Relaxed point defects in CaZnO2 (Pnma)

Each is one defect in a periodic cell, named by the atoms that it adds and removes. Nearby atoms may have rearranged, and its site needn't be the most stable one. Unless it was free, the lattice is the bulk crystal's, which may come from another functional.

O in place of one Ca atom (Ca23O49Zn24, charge -1, atomic moments summing to 0.9 μB), loosely relaxed in r2SCAN:
96
Lattice="-5.5784 -9.5508 0 5.5784 -9.5508 0 -5.5784 0 10.7088" pbc="T T T"
O -1.412 -13.543 0.218
O -1.446 -10.367 0.191
O -1.47 -7.167 0.179
O -1.439 -3.979 0.195
O -1.363 -16.723 0.289
O 4.214 -10.33 0.261
Zn 3.436 -11.923 1.14
Zn -2.115 -15.136 1.184
Zn -2.131 -11.953 1.157
Zn -2.118 -8.772 1.158
Zn 3.527 -8.761 1.238
Zn -2.128 -5.571 1.159
Ca 0.673 -13.517 1.512
Ca -4.903 -10.355 1.548
Ca 0.663 -10.367 1.473
Ca 0.65 -7.175 1.538
Ca 0.655 -3.994 1.492
Ca -4.899 -7.176 1.561
O -3.427 -15.145 2.638
O -3.429 -11.974 2.609
O 2.154 -11.95 2.614
O -3.413 -8.769 2.647
O -0.639 -8.771 2.636
O 2.15 -8.753 2.644
O -3.425 -5.57 2.619
O -0.651 -15.097 2.719
O -0.639 -11.937 2.736
O -0.65 -5.596 2.725
O -0.648 -2.432 2.706
O -6.195 -8.762 2.777
Ca -2.119 -13.531 3.845
Ca -2.134 -10.378 3.835
Ca -2.14 -7.183 3.841
Ca -2.124 -3.989 3.832
Ca -2.082 -0.82 3.842
Ca -2.092 -16.723 3.857
Zn 0.685 -8.854 4.134
Zn 0.699 -5.561 4.14
Zn -4.917 -5.497 4.142
Zn -4.927 -12.024 4.153
Zn 0.691 -11.915 4.171
Zn -4.851 -8.772 4.257
O -4.322 -10.44 5.102
O 1.5 -10.385 5.114
O -4.355 -7.089 5.094
O -4.2 -13.563 5.151
O 1.328 -7.165 5.17
O -4.214 -3.97 5.151
O -1.03 -8.833 5.301
O -1.356 -5.607 5.545
O -1.388 -15.115 5.562
O -6.932 -11.97 5.553
O -1.38 -11.915 5.558
O -6.958 -8.764 5.571
Zn -0.45 -7.216 6.318
Zn -6.116 -10.337 6.438
Zn -6.127 -7.189 6.437
Zn -0.709 -13.512 6.539
Zn -6.299 -13.557 6.554
Zn -0.862 -10.284 6.616
Ca -3.461 -5.749 6.828
Ca -3.478 -2.418 6.849
Ca -3.444 -18.357 6.851
Ca -3.446 -15.096 6.869
Ca -3.496 -11.824 6.858
O -2.151 -7.812 7.3
O -5.009 -16.699 7.988
O -4.958 -13.531 7.98
O -5.055 -10.453 8.037
O 0.589 -10.324 7.959
O -5.051 -7.061 8.035
O -4.972 -3.982 7.979
O -2.181 -13.528 8.068
O -7.797 -10.374 8.084
O -7.8 -7.181 8.066
O -2.177 -4.037 8.072
O -2.133 -10.47 8.182
O -2.2 -6.988 8.487
Ca -6.337 -8.785 9.111
Ca -6.342 -11.949 9.174
Ca -0.684 -11.949 9.208
Ca -0.74 -8.766 9.209
Ca -6.361 -5.559 9.165
Ca -6.175 -15.065 9.266
Zn -3.606 -10.285 9.395
Zn -3.503 -13.48 9.502
Zn -9.129 -10.356 9.499
Zn -9.092 -7.179 9.512
Zn -3.813 -7.205 9.537
Zn -3.542 -4.026 9.466
O -4.127 -15.11 10.509
O -4.137 -11.919 10.516
O -9.741 -8.759 10.524
O -4.239 -8.791 10.525
O -4.195 -5.567 10.545
O -4.149 -2.415 10.5

O in place of one Ca atom (Ca23O49Zn24, charge -3, atomic moments summing to 0.9 μB), relaxed in r2SCAN:
96
Lattice="-5.5784 -9.5508 0 5.5784 -9.5508 0 -5.5784 0 10.7088" pbc="T T T"
O -1.375 -13.517 0.221
O -1.385 -10.363 0.222
O -1.398 -7.162 0.228
O -1.381 -3.98 0.234
O -1.309 -16.722 0.304
O 4.263 -10.342 0.289
Zn -2.072 -15.119 1.181
Zn -2.065 -11.936 1.207
Zn 3.5 -11.926 1.179
Zn -2.02 -8.772 1.192
Zn -2.071 -5.565 1.178
Zn 3.645 -8.758 1.293
Ca 0.693 -13.49 1.48
Ca 0.741 -10.33 1.503
Ca 0.78 -7.172 1.499
Ca 0.728 -3.992 1.508
Ca -4.839 -10.342 1.6
Ca -4.844 -7.172 1.593
O -3.372 -15.115 2.625
O 2.195 -11.965 2.616
O -3.377 -11.931 2.641
O 2.243 -8.767 2.624
O -3.334 -8.745 2.64
O -0.611 -15.023 2.678
O -0.53 -8.754 2.685
O -3.353 -5.586 2.655
O -0.556 -5.564 2.71
O -0.61 -2.431 2.709
O -0.597 -11.9 2.766
O -6.094 -8.771 2.814
Ca -1.91 -7.181 3.764
Ca -1.947 -16.695 3.921
Ca -2.126 -13.516 3.875
Ca -2.089 -10.292 3.946
Ca -2.056 -3.98 3.853
Ca -2.027 -0.792 3.886
Zn -4.849 -5.362 4.051
Zn -4.918 -12.035 4.161
Zn 0.752 -11.903 4.166
Zn 0.805 -8.779 4.201
Zn 0.742 -5.622 4.198
Zn -4.633 -8.699 4.376
O -4.04 -16.708 5.106
O -4.362 -10.477 5.12
O 1.544 -10.417 5.126
O -5.038 -6.941 5.059
O -4.136 -3.953 5.146
O -4.218 -13.551 5.162
O -0.807 -8.859 5.48
O -3.051 -7.932 5.546
O -1.273 -5.616 5.533
O -1.594 -15.015 5.626
O -6.93 -11.983 5.572
O -1.416 -11.918 5.589
O -7.084 -8.813 5.649
Zn -6.135 -10.317 6.457
Zn -6.338 -13.579 6.572
Zn -0.807 -13.53 6.597
Zn -0.977 -7.296 6.626
Zn -6.384 -7.156 6.55
Zn -0.826 -10.369 6.678
Ca -3.561 -5.947 6.74
Ca -3.555 -18.345 6.854
Ca -3.568 -15.132 6.87
Ca -3.523 -11.821 6.883
Ca -3.471 -2.436 6.863
O -5.032 -16.739 7.994
O -5.009 -13.548 8.009
O 0.593 -10.381 8.023
O -5.026 -3.972 7.983
O -2.229 -13.519 8.125
O -5.077 -10.48 8.056
O -7.812 -10.377 8.125
O -7.838 -7.168 8.108
O -5.12 -7.071 8.063
O -2.21 -4.024 8.074
O -2.128 -10.454 8.204
O -2.136 -7.08 8.241
Ca -6.328 -8.778 9.133
Ca -6.306 -15.129 9.228
Ca -6.372 -11.958 9.185
Ca -0.766 -8.764 9.246
Ca -6.363 -5.57 9.206
Ca -0.703 -11.956 9.255
Zn -3.617 -10.272 9.392
Zn -3.647 -7.234 9.39
Zn -3.583 -4.051 9.44
Zn -3.602 -16.733 9.506
Zn -3.576 -13.493 9.5
Zn -9.142 -10.365 9.523
O -4.125 -15.111 10.542
O -4.129 -11.911 10.526
O -9.748 -8.768 10.549
O -4.222 -8.761 10.491
O -4.136 -5.597 10.52
O -4.129 -2.433 10.524

O in place of one Ca atom (Ca23O49Zn24, charge +1, atomic moments summing to 0.9 μB), loosely relaxed in r2SCAN:
96
Lattice="-5.5784 -9.5508 0 5.5784 -9.5508 0 -5.5784 0 10.7088" pbc="T T T"
O 4.065 -10.348 0.089
O 4.058 -7.165 0.086
O -1.42 -13.527 0.204
O -1.479 -10.353 0.187
O -1.483 -7.156 0.189
O -1.42 -3.981 0.203
Zn -2.152 -15.128 1.145
Zn 3.421 -11.933 1.146
Zn -2.124 -11.952 1.19
Zn -2.133 -8.757 1.185
Zn 3.431 -8.759 1.163
Zn -2.121 -5.554 1.192
Ca 0.657 -13.522 1.512
Ca 0.636 -10.354 1.517
Ca 0.635 -7.155 1.517
Ca 0.657 -3.983 1.513
Ca -4.907 -10.355 1.566
Ca -4.905 -7.153 1.567
O -3.433 -15.133 2.637
O -3.444 -11.953 2.628
O 2.142 -11.925 2.639
O -3.443 -5.553 2.629
O -0.672 -15.115 2.683
O -6.245 -8.754 2.69
O -3.445 -8.754 2.658
O -0.665 -8.755 2.674
O 2.121 -8.754 2.668
O -0.675 -2.391 2.684
O -0.658 -11.926 2.753
O -0.655 -5.58 2.754
Ca -2.13 -13.523 3.841
Ca -2.13 -3.984 3.842
Ca -2.096 -16.705 3.851
Ca -2.179 -10.349 3.871
Ca -2.178 -7.16 3.871
Ca -2.098 -0.802 3.852
Zn -4.964 -12.005 4.15
Zn 0.714 -11.94 4.141
Zn 0.67 -8.757 4.148
Zn 0.725 -5.561 4.139
Zn -4.957 -5.498 4.148
Zn -4.91 -8.753 4.247
O -4.362 -10.42 5.105
O -4.369 -7.085 5.108
O -4.231 -13.542 5.167
O 1.382 -10.366 5.182
O 1.379 -7.142 5.181
O -4.232 -3.96 5.167
O -1.043 -8.756 5.37
O -1.359 -15.086 5.574
O -6.93 -11.972 5.575
O -1.407 -11.882 5.587
O -6.927 -8.752 5.571
O -1.411 -5.628 5.586
Zn -0.459 -10.352 6.377
Zn -0.456 -7.157 6.369
Zn -6.261 -13.583 6.539
Zn -0.686 -13.485 6.542
Zn -6.095 -10.327 6.476
Zn -6.094 -7.174 6.475
Ca -3.513 -11.823 6.818
Ca -3.512 -5.684 6.818
Ca -3.382 -18.304 6.889
Ca -3.406 -15.07 6.883
Ca -3.406 -2.437 6.883
O -2.826 -8.752 7.327
O -5.012 -16.694 8.006
O -4.934 -13.535 7.981
O 0.567 -10.364 8.008
O -2.259 -9.92 7.97
O -2.258 -7.586 7.971
O -4.934 -3.973 7.982
O -2.158 -13.37 8.088
O -4.987 -10.473 8.084
O -7.76 -10.369 8.077
O -7.762 -7.138 8.08
O -4.985 -7.034 8.085
O -2.158 -4.138 8.086
Ca -6.244 -8.752 9.125
Ca -6.163 -15.075 9.239
Ca -6.3 -11.964 9.179
Ca -6.299 -5.547 9.18
Ca -6.162 -2.432 9.239
Ca -0.543 -8.755 9.262
Zn -3.482 -13.486 9.513
Zn -3.589 -10.317 9.528
Zn -3.588 -7.193 9.533
Zn -3.481 -4.023 9.513
Zn -8.988 -10.359 9.577
Zn -8.988 -7.151 9.58
O -4.143 -15.101 10.511
O -4.137 -11.931 10.548
O -9.711 -8.755 10.547
O -4.141 -5.575 10.548
O -4.14 -2.406 10.511
O -4.202 -8.756 10.559

O in place of one Zn atom (Ca24O49Zn23, charge +2), loosely relaxed in r2SCAN:
96
Lattice="-5.5784 -9.5508 0 5.5784 -9.5508 0 -5.5784 0 10.7088" pbc="T T T"
O -1.441 -13.555 0.219
O -1.353 -10.378 0.185
O -1.341 -7.15 0.186
O -1.46 -3.987 0.181
O -1.336 -16.75 0.294
O 4.234 -10.326 0.263
Zn 3.266 -8.769 0.957
Zn -2.006 -8.763 1.064
Zn -2.098 -15.157 1.214
Zn -2.123 -11.948 1.17
Zn 3.47 -11.932 1.184
Zn -2.105 -5.589 1.179
Ca 0.663 -13.546 1.525
Ca -4.842 -10.373 1.5
Ca 0.695 -10.382 1.493
Ca -4.84 -7.168 1.54
Ca 0.685 -7.14 1.529
Ca 0.66 -4.002 1.493
O -3.279 -8.74 2.455
O 2.128 -11.946 2.631
O 2.329 -8.752 2.643
O -3.437 -5.576 2.632
O -3.432 -15.109 2.659
O -3.434 -11.897 2.67
O -0.653 -11.938 2.711
O -0.552 -8.772 2.695
O -0.647 -5.573 2.719
O -0.668 -2.42 2.678
O -0.627 -15.174 2.756
O -5.88 -9.018 3.232
Ca -2.125 -13.523 3.849
Ca -2.044 -10.319 3.763
Ca -2.156 -3.999 3.836
Ca -2.126 -16.702 3.921
Ca -2.16 -7.166 3.851
Ca -2.159 -0.842 3.905
Zn -4.988 -12.047 4.112
O -4.75 -9.008 4.066
Zn 0.663 -11.935 4.163
Zn 0.703 -8.742 4.177
Zn -4.913 -5.602 4.217
Zn 0.63 -5.551 4.206
O -4.599 -10.175 4.932
O -4.223 -13.481 5.169
O 1.313 -10.342 5.155
O 1.325 -7.148 5.156
O -4.271 -3.947 5.169
O -4.117 -6.993 5.268
O -6.92 -11.936 5.54
O -1.426 -11.909 5.543
O -1.407 -8.752 5.531
O -1.311 -5.546 5.547
O -1.371 -15.1 5.57
O -7.137 -8.716 5.644
Zn -0.671 -13.506 6.529
Zn -6.391 -10.293 6.548
Zn -0.712 -10.333 6.532
Zn -6.252 -7.173 6.502
Zn -0.697 -7.159 6.535
Zn -6.259 -13.51 6.56
Ca -3.49 -8.677 6.821
Ca -3.519 -18.289 6.898
Ca -3.464 -15.128 6.884
Ca -3.438 -11.992 6.922
Ca -3.449 -5.515 6.896
Ca -3.492 -2.375 6.877
O -4.936 -10.341 7.862
O -4.963 -16.712 7.997
O -4.927 -13.543 8.009
O 0.609 -10.349 7.992
O -4.965 -7.163 7.986
O -4.94 -3.952 8.007
O -2.148 -13.518 8.075
O -7.744 -10.353 8.098
O -2.174 -10.329 8.076
O -7.745 -7.143 8.1
O -2.157 -7.15 8.096
O -2.135 -3.953 8.086
Ca -6.252 -15.128 9.217
Ca -6.249 -11.941 9.189
Ca -0.688 -11.927 9.203
Ca -0.688 -8.751 9.195
Ca -6.268 -8.741 9.15
Ca -6.264 -5.565 9.179
Zn -3.543 -10.362 9.438
Zn -9.083 -10.357 9.503
Zn -9.076 -7.154 9.507
Zn -3.538 -7.13 9.464
Zn -3.448 -3.982 9.538
Zn -3.442 -13.546 9.559
O -4.128 -15.138 10.545
O -4.126 -11.923 10.492
O -9.66 -8.757 10.513
O -4.08 -8.76 10.508
O -4.116 -5.573 10.521
O -4.099 -2.387 10.545

O in place of one Zn atom (Ca24O49Zn23, charge -2), loosely relaxed in r2SCAN:
96
Lattice="-5.5784 -9.5508 0 5.5784 -9.5508 0 -5.5784 0 10.7088" pbc="T T T"
O 4.075 -10.394 0.12
O 4.072 -7.149 0.123
O -1.434 -13.543 0.207
O -1.356 -10.372 0.21
O -1.395 -7.172 0.183
O -1.415 -3.995 0.205
Zn -2.067 -15.153 1.196
Zn -2.07 -11.935 1.201
Zn 3.495 -11.947 1.186
Zn -2.007 -8.781 1.173
Zn 3.475 -8.774 1.155
Zn -2.082 -5.592 1.169
Ca 0.691 -13.545 1.494
Ca 0.7 -10.368 1.519
Ca 0.73 -7.182 1.51
Ca 0.698 -3.985 1.516
Ca -4.889 -10.302 1.618
Ca -4.87 -7.263 1.641
O -6.305 -8.803 2.547
O -3.332 -8.767 2.531
O -3.374 -15.162 2.634
O -3.406 -11.977 2.631
O 2.169 -11.955 2.621
O 2.135 -8.774 2.638
O -3.388 -5.556 2.614
O -0.589 -15.134 2.738
O -0.627 -11.968 2.721
O -0.59 -8.772 2.723
O -0.59 -5.591 2.709
O -0.617 -2.429 2.731
Ca -2.043 -7.195 3.764
Ca -2.089 -3.989 3.849
Ca -2.067 -0.782 3.816
Ca -1.919 -16.825 3.862
Ca -2.105 -13.565 3.853
Ca -2.231 -10.328 3.869
Zn -4.839 -5.469 4.148
Zn -4.872 -11.974 4.181
Zn 0.65 -11.931 4.187
Zn 0.735 -8.771 4.161
Zn 0.744 -5.62 4.152
O -5.037 -7.765 5.11
O -4.2 -13.594 5.155
O 1.307 -10.37 5.174
O 1.337 -7.186 5.184
O -3.83 -6.867 5.186
O -4.187 -3.934 5.176
O -4.176 -10.545 5.271
O -1.352 -11.977 5.547
O -1.388 -8.762 5.532
O -1.347 -5.552 5.549
O -1.375 -15.114 5.575
O -6.932 -11.958 5.556
O -7.22 -8.875 5.615
Zn -6.045 -10.289 6.302
Zn -6.237 -13.533 6.523
Zn -0.711 -10.355 6.506
Zn -6.365 -7.24 6.549
Zn -0.717 -7.164 6.515
Zn -0.682 -13.548 6.557
Ca -3.531 -8.732 6.711
Ca -3.519 -18.346 6.9
Ca -3.481 -15.153 6.86
Ca -3.451 -11.97 6.895
Ca -3.428 -2.347 6.873
Ca -3.453 -5.506 6.966
O -4.979 -16.711 7.985
O -4.946 -13.55 7.983
O 0.58 -10.364 7.979
O -4.985 -10.333 7.976
O -2.188 -10.347 8.034
O -2.17 -7.16 8.048
O -4.964 -7.14 7.985
O -4.943 -3.955 8.003
O -2.152 -13.567 8.101
O -7.764 -7.173 8.096
O -2.148 -3.958 8.115
O -7.797 -10.358 8.172
Ca -6.264 -15.128 9.195
Ca -6.275 -11.909 9.154
Ca -0.694 -11.941 9.191
Ca -6.279 -8.782 9.155
Ca -0.728 -8.763 9.171
Ca -6.251 -5.588 9.193
Zn -3.494 -13.546 9.521
Zn -3.489 -10.341 9.497
Zn -9.106 -7.188 9.531
Zn -3.487 -7.177 9.506
Zn -9.132 -10.342 9.551
Zn -3.468 -3.955 9.568
O -4.156 -15.135 10.515
O -4.17 -11.954 10.484
O -9.832 -8.755 10.486
O -4.163 -8.764 10.507
O -4.168 -5.565 10.501
O -4.183 -2.386 10.542

O in place of one Zn atom (Ca24O49Zn23, charge -4), loosely relaxed in r2SCAN:
96
Lattice="-5.5784 -9.5508 0 5.5784 -9.5508 0 -5.5784 0 10.7088" pbc="T T T"
O 3.973 -10.432 0.049
O -1.57 -13.5 0.105
O 3.94 -7.172 0.125
O -1.385 -10.377 0.197
O -1.385 -7.178 0.192
O -1.463 -4.007 0.196
Zn -2.034 -8.778 1.139
Zn 3.415 -8.825 1.129
Zn -2.094 -15.117 1.193
Zn 3.492 -11.958 1.197
Zn -2.042 -11.935 1.219
Zn -2.1 -5.614 1.177
Ca 0.69 -10.38 1.505
Ca 0.686 -7.193 1.51
Ca 0.675 -4.011 1.502
Ca 0.706 -13.593 1.553
Ca -4.871 -10.339 1.587
Ca -4.984 -7.308 2.061
O -6.393 -9.005 2.478
O -3.317 -8.835 2.532
O -3.473 -15.14 2.607
O -0.723 -14.972 2.564
O -3.391 -11.977 2.615
O 2.187 -11.976 2.639
O 2.086 -8.795 2.606
O -3.384 -5.564 2.648
O -0.61 -11.936 2.72
O -0.587 -8.813 2.702
O -0.611 -5.596 2.669
O -0.604 -2.473 2.73
Ca -1.99 -7.232 3.734
Ca -2.051 -16.775 3.817
Ca -2.078 -0.783 3.84
Ca -2.068 -13.587 3.855
Ca -2.181 -10.338 3.853
Ca -2.04 -4.017 3.875
Zn 0.679 -11.98 4.19
Zn -4.826 -11.946 4.157
Zn 0.704 -8.781 4.2
Zn 0.728 -5.584 4.211
O -5.466 -7.29 4.331
Zn -4.505 -5.712 4.397
O -4.101 -13.502 5.144
O 1.454 -7.21 5.134
O 1.356 -10.405 5.165
O -4.138 -3.964 5.186
O -4.166 -10.473 5.253
O -1.307 -11.972 5.534
O -1.214 -8.811 5.506
O -3.191 -6.845 5.478
O -0.916 -5.468 5.479
O -6.922 -11.936 5.556
O -1.553 -15.065 5.662
O -7.186 -8.887 5.673
Zn -6.128 -7.232 6.166
Zn -6.009 -10.285 6.29
Zn -0.658 -10.386 6.514
Zn -0.856 -7.126 6.518
Zn -0.717 -13.572 6.555
Zn -6.21 -13.458 6.563
Ca -3.459 -8.697 6.686
Ca -3.5 -18.304 6.912
Ca -3.519 -15.17 6.877
Ca -3.436 -11.967 6.872
Ca -3.425 -2.352 6.866
Ca -3.507 -5.515 7.105
O -5.057 -7.181 7.819
O -5.054 -16.719 7.977
O -4.944 -13.521 8.025
O -4.982 -10.363 7.969
O 0.592 -10.372 7.997
O -2.182 -10.329 7.998
O -4.982 -3.932 8.001
O -2.178 -13.527 8.125
O -2.188 -7.159 8.125
O -2.142 -3.952 8.083
O -7.809 -10.38 8.184
O -7.87 -7.168 8.201
Ca -6.318 -8.752 9.063
Ca -6.32 -5.63 9.126
Ca -6.259 -15.125 9.218
Ca -0.712 -11.958 9.185
Ca -6.279 -11.894 9.169
Ca -0.73 -8.77 9.175
Zn -3.498 -10.361 9.477
Zn -3.501 -13.532 9.559
Zn -9.143 -10.349 9.558
Zn -9.186 -7.196 9.61
Zn -3.439 -7.202 9.606
Zn -3.447 -3.936 9.587
O -4.24 -5.576 10.422
O -4.201 -15.11 10.536
O -4.216 -11.948 10.504
O -9.878 -8.792 10.517
O -4.237 -8.78 10.462
O -4.255 -2.391 10.528

O in place of one Zn atom (Ca24O49Zn23, charge +1, atomic moments summing to 0.9 μB), loosely relaxed in r2SCAN:
96
Lattice="-5.5784 -9.5508 0 5.5784 -9.5508 0 -5.5784 0 10.7088" pbc="T T T"
O -1.424 -13.556 0.224
O -1.345 -10.375 0.186
O -1.33 -7.147 0.188
O -1.445 -3.985 0.18
O -1.339 -16.751 0.283
O 4.239 -10.331 0.261
Zn 3.278 -8.77 0.956
Zn -1.977 -8.755 1.08
Zn -2.073 -15.158 1.226
Zn -2.109 -11.951 1.168
Zn 3.484 -11.935 1.183
Zn -2.076 -5.584 1.189
Ca 0.674 -13.554 1.533
Ca -4.827 -10.373 1.498
Ca 0.704 -10.387 1.505
Ca -4.833 -7.17 1.541
Ca 0.7 -7.136 1.542
Ca 0.675 -4.004 1.497
O -3.276 -8.74 2.452
O 2.146 -11.947 2.624
O 2.339 -8.756 2.637
O -3.418 -5.574 2.618
O -3.419 -15.109 2.653
O -3.423 -11.903 2.661
O -0.637 -11.942 2.721
O -0.533 -8.776 2.711
O -0.632 -5.578 2.726
O -0.659 -2.433 2.683
O -0.611 -15.184 2.763
O -5.911 -9.021 3.174
Ca -2.113 -13.524 3.848
Ca -2.038 -10.318 3.755
Ca -2.143 -4.007 3.836
Ca -2.109 -16.702 3.911
Ca -2.173 -7.166 3.861
Ca -2.152 -0.848 3.901
Zn -4.972 -12.047 4.108
O -4.813 -8.994 4.07
Zn 0.684 -11.937 4.162
Zn 0.723 -8.741 4.178
Zn -4.892 -5.596 4.218
Zn 0.642 -5.555 4.209
O -4.63 -10.179 4.92
O -4.21 -13.477 5.166
O 1.326 -10.342 5.156
O 1.345 -7.151 5.154
O -4.252 -3.938 5.173
O -4.102 -6.983 5.295
O -6.943 -11.939 5.55
O -1.44 -11.904 5.55
O -1.421 -8.757 5.54
O -1.307 -5.543 5.55
O -1.387 -15.095 5.579
O -7.133 -8.712 5.643
Zn -0.679 -13.5 6.528
Zn -6.393 -10.292 6.541
Zn -0.722 -10.333 6.538
Zn -6.238 -7.165 6.485
Zn -0.709 -7.159 6.531
Zn -6.268 -13.507 6.563
Ca -3.499 -8.673 6.814
Ca -3.516 -18.287 6.898
Ca -3.47 -15.129 6.886
Ca -3.448 -11.991 6.924
Ca -3.451 -5.51 6.897
Ca -3.495 -2.375 6.881
O -4.949 -10.339 7.866
O -4.974 -16.71 7.982
O -4.938 -13.537 8.002
O 0.604 -10.353 7.985
O -4.978 -7.169 7.994
O -4.952 -3.952 7.999
O -2.163 -13.514 8.084
O -7.752 -10.352 8.104
O -2.181 -10.332 8.083
O -2.167 -7.151 8.099
O -7.756 -7.145 8.107
O -2.144 -3.946 8.099
Ca -6.284 -8.741 9.148
Ca -6.259 -15.125 9.214
Ca -6.256 -11.943 9.188
Ca -0.692 -11.931 9.201
Ca -0.684 -8.75 9.192
Ca -6.276 -5.562 9.174
Zn -3.555 -10.361 9.439
Zn -9.092 -10.35 9.505
Zn -9.091 -7.157 9.51
Zn -3.546 -7.128 9.467
Zn -3.467 -3.983 9.535
Zn -3.455 -13.548 9.563
O -4.149 -15.138 10.534
O -4.138 -11.924 10.491
O -9.715 -8.759 10.49
O -4.081 -8.761 10.512
O -4.14 -5.574 10.513
O -4.109 -2.387 10.537

O in place of one Zn atom (Ca24O49Zn23, charge -1, atomic moments summing to 0.9 μB), loosely relaxed in r2SCAN:
96
Lattice="-5.5784 -9.5508 0 5.5784 -9.5508 0 -5.5784 0 10.7088" pbc="T T T"
O 4.1 -10.377 0.149
O 4.098 -7.153 0.145
O -1.435 -13.538 0.206
O -1.353 -10.365 0.216
O -1.399 -7.171 0.182
O -1.412 -3.987 0.204
Zn 3.443 -8.769 1.141
Zn -2.072 -15.142 1.191
Zn -2.075 -11.931 1.2
Zn 3.493 -11.944 1.19
Zn -2.033 -8.778 1.167
Zn -2.089 -5.582 1.159
Ca 0.688 -13.532 1.479
Ca 0.693 -10.37 1.524
Ca 0.717 -7.17 1.506
Ca 0.695 -3.976 1.516
Ca -4.886 -10.305 1.61
Ca -4.871 -7.235 1.613
O -3.347 -8.748 2.541
O -3.38 -15.157 2.627
O -3.409 -11.966 2.633
O 2.166 -11.95 2.625
O -6.33 -8.78 2.568
O 2.154 -8.767 2.642
O -3.387 -5.55 2.618
O -0.597 -15.128 2.732
O -0.628 -11.966 2.724
O -0.579 -8.767 2.719
O -0.594 -5.585 2.708
O -0.616 -2.411 2.733
Ca -2.113 -13.554 3.85
Ca -2.028 -7.192 3.751
Ca -2.076 -3.977 3.843
Ca -2.079 -0.793 3.838
Ca -1.966 -16.786 3.863
Ca -2.23 -10.321 3.863
Zn 0.742 -5.613 4.145
Zn -4.84 -5.408 4.103
Zn -4.872 -11.961 4.181
Zn 0.655 -11.926 4.186
Zn 0.723 -8.771 4.168
O -5.053 -7.804 5.08
O -3.918 -6.909 5.137
O -4.209 -13.59 5.152
O 1.325 -10.365 5.168
O 1.332 -7.183 5.181
O -4.177 -3.938 5.177
O -4.18 -10.531 5.279
O -1.345 -11.982 5.547
O -1.377 -8.764 5.531
O -1.377 -5.567 5.549
O -1.353 -15.141 5.58
O -6.935 -11.959 5.561
O -7.199 -8.857 5.635
Zn -6.056 -10.315 6.326
Zn -6.244 -13.543 6.523
Zn -0.711 -10.366 6.514
Zn -0.704 -7.166 6.516
Zn -0.677 -13.555 6.556
Zn -6.398 -7.261 6.572
Ca -3.504 -8.768 6.753
Ca -3.529 -18.354 6.908
Ca -3.484 -15.147 6.861
Ca -3.448 -11.984 6.894
Ca -3.445 -5.511 6.948
Ca -3.427 -2.354 6.878
O -4.966 -7.164 7.933
O -4.974 -16.712 7.989
O -4.947 -13.554 7.983
O -2.181 -10.356 8.045
O 0.586 -10.368 7.981
O -4.977 -10.333 7.988
O -4.938 -3.968 8.002
O -2.146 -13.572 8.097
O -7.762 -7.177 8.095
O -2.179 -7.168 8.05
O -2.149 -3.973 8.108
O -7.783 -10.359 8.164
Ca -6.26 -15.127 9.198
Ca -6.275 -11.919 9.158
Ca -0.688 -11.946 9.195
Ca -6.28 -8.792 9.171
Ca -0.716 -8.766 9.176
Ca -6.249 -5.589 9.191
Zn -3.485 -13.546 9.518
Zn -3.486 -10.358 9.503
Zn -9.121 -10.35 9.546
Zn -9.099 -7.185 9.536
Zn -3.472 -7.173 9.51
Zn -3.467 -3.959 9.561
O -4.146 -15.133 10.518
O -4.161 -11.957 10.49
O -9.811 -8.759 10.49
O -4.113 -8.761 10.523
O -4.168 -5.577 10.488
O -4.176 -2.389 10.54

O in place of one Zn atom (Ca24O49Zn23, charge -3, atomic moments summing to 0.9 μB), loosely relaxed in r2SCAN:
96
Lattice="-5.5784 -9.5508 0 5.5784 -9.5508 0 -5.5784 0 10.7088" pbc="T T T"
O 4.032 -10.415 0.092
O 3.988 -7.151 0.119
O -1.496 -13.53 0.17
O -1.365 -10.381 0.198
O -1.385 -7.179 0.188
O -1.44 -4.003 0.199
Zn -2.011 -8.787 1.148
Zn 3.434 -8.798 1.133
Zn -2.043 -15.137 1.23
Zn 3.486 -11.959 1.191
Zn -2.066 -11.934 1.209
Zn -2.094 -5.607 1.162
Ca 0.696 -13.569 1.522
Ca 0.695 -10.374 1.508
Ca 0.713 -7.181 1.508
Ca 0.686 -4.005 1.512
Ca -4.895 -10.33 1.6
Ca -4.899 -7.307 1.847
O -6.367 -8.888 2.517
O -3.32 -8.825 2.518
O -3.416 -15.152 2.619
O -3.409 -11.98 2.625
O 2.169 -11.974 2.632
O 2.111 -8.787 2.623
O -3.389 -5.572 2.617
O -0.636 -15.048 2.688
O -0.627 -11.947 2.716
O -0.584 -8.798 2.706
O -0.599 -5.59 2.687
O -0.623 -2.451 2.732
Ca -2.015 -7.218 3.73
Ca -1.999 -16.801 3.843
Ca -2.081 -0.793 3.827
Ca -2.105 -13.571 3.861
Ca -2.203 -10.335 3.854
Ca -2.094 -4.022 3.868
Zn -4.859 -11.961 4.166
Zn 0.655 -11.949 4.184
Zn 0.72 -8.775 4.176
Zn -4.767 -5.623 4.226
Zn 0.69 -5.6 4.212
O -5.288 -7.461 4.53
O -4.156 -13.543 5.151
O 1.33 -10.389 5.171
O 1.41 -7.199 5.155
O -4.225 -3.97 5.165
O -4.192 -10.496 5.256
O -3.424 -6.838 5.352
O -1.346 -11.966 5.541
O -1.288 -8.786 5.52
O -1.081 -5.517 5.513
O -1.485 -15.089 5.62
O -6.949 -11.956 5.556
O -7.205 -8.886 5.651
Zn -6.039 -10.305 6.303
Zn -6.217 -7.253 6.324
Zn -0.689 -13.555 6.54
Zn -6.21 -13.486 6.548
Zn -0.689 -10.373 6.521
Zn -0.748 -7.163 6.528
Ca -3.491 -8.701 6.669
Ca -3.506 -18.322 6.917
Ca -3.482 -15.161 6.876
Ca -3.445 -11.96 6.883
Ca -3.434 -2.346 6.876
Ca -3.477 -5.487 7.027
O -5.008 -7.17 7.871
O -5.007 -16.719 7.993
O -4.939 -13.533 8.01
O -4.99 -10.354 7.971
O 0.585 -10.366 7.996
O -2.188 -10.329 8.019
O -4.964 -3.939 7.997
O -2.164 -13.539 8.112
O -7.812 -7.173 8.15
O -2.177 -7.15 8.07
O -2.138 -3.946 8.103
O -7.807 -10.369 8.181
Ca -6.296 -8.763 9.099
Ca -6.286 -5.613 9.145
Ca -6.258 -15.125 9.207
Ca -0.703 -11.955 9.191
Ca -6.276 -11.901 9.168
Ca -0.731 -8.764 9.179
Zn -3.494 -13.542 9.539
Zn -3.499 -10.345 9.48
Zn -9.137 -10.34 9.563
Zn -9.138 -7.192 9.575
Zn -3.445 -7.177 9.554
Zn -3.447 -3.95 9.582
O -4.223 -5.569 10.444
O -4.184 -15.123 10.529
O -4.185 -11.948 10.495
O -9.866 -8.769 10.513
O -4.192 -8.763 10.478
O -4.212 -2.391 10.539
